Relaxed surfaces of NaSb4Te7 (P-3m1)

Miller indices refer to the conventional cell with roughly a = 4.3 Å, c = 24.0 Å. A slab's termination, or an adsorbate's site, needn't be the most stable one. Unless it was free, the lattice is the bulk crystal's, which may come from another functional.

A (0001) slab with Sb2Te3 beyond the crystal's formula (NaSb6Te10), relaxed in r2SCAN+rVV10:
17
Lattice="4.2379 0 0 -2.119 3.6701 0 0 0 47.0441" pbc="T T F"
Te 2.119 1.223 7.494
Sb 0 2.447 9.206
Te 0 0 11.193
Sb 2.119 1.223 13.211
Te 0 2.447 14.928
Te 0 0 17.852
Sb 2.119 1.223 19.599
Te 0 2.447 21.477
Na 0 0 23.522
Te 2.119 1.223 25.568
Sb 0 2.447 27.445
Te 0 0 29.192
Te 2.119 1.223 32.116
Sb 0 2.447 33.833
Te 0 0 35.851
Sb 2.119 1.223 37.838
Te 0 2.447 39.55

A (0001) slab with Sb8Te16 beyond the crystal's formula (Na2Sb16Te30), relaxed in r2SCAN+rVV10:
48
Lattice="4.2379 0 0 0 7.3403 0 0 0 68.453" pbc="T T F"
Te 1.067 6.741 9.864
Te 2.448 1.13 11.545
Te 0.253 4.662 11.489
Sb 2.448 5.908 13.416
Sb 0.45 2.18 13.552
Te 2.333 3.574 15.225
Te 0.192 7.183 15.205
Te 2.085 1.227 18.177
Te 4.199 4.896 18.175
Sb 4.206 2.444 19.903
Sb 2.091 6.121 19.902
Te 4.196 0.006 21.883
Te 2.076 3.677 21.881
Sb 2.079 1.228 23.905
Sb 4.197 4.897 23.906
Te 4.194 2.454 25.618
Te 2.072 6.124 25.618
Te 4.184 0.001 28.56
Te 2.066 3.671 28.56
Sb 2.066 1.224 30.309
Sb 4.184 4.894 30.31
Te 4.184 2.448 32.182
Te 2.066 6.118 32.183
Na 2.067 3.669 34.226
Na 4.186 7.34 34.226
Te 2.069 1.221 36.269
Te 4.188 4.891 36.27
Sb 4.189 2.444 38.142
Sb 2.07 6.115 38.142
Te 2.071 3.668 39.892
Te 4.189 7.338 39.892
Te 2.075 1.217 42.835
Te 4.197 4.888 42.834
Sb 4.2 2.445 44.547
Sb 2.083 6.113 44.548
Te 2.081 3.664 46.572
Te 4.201 7.335 46.57
Sb 2.095 1.221 48.552
Sb 4.21 4.897 48.551
Te 4.204 2.444 50.278
Te 2.09 6.114 50.276
Te 0.196 0.157 53.249
Te 2.336 3.766 53.229
Sb 0.454 5.16 54.902
Sb 2.453 1.432 55.038
Te 2.451 6.21 56.909
Te 0.257 2.678 56.965
Te 1.07 0.599 58.589
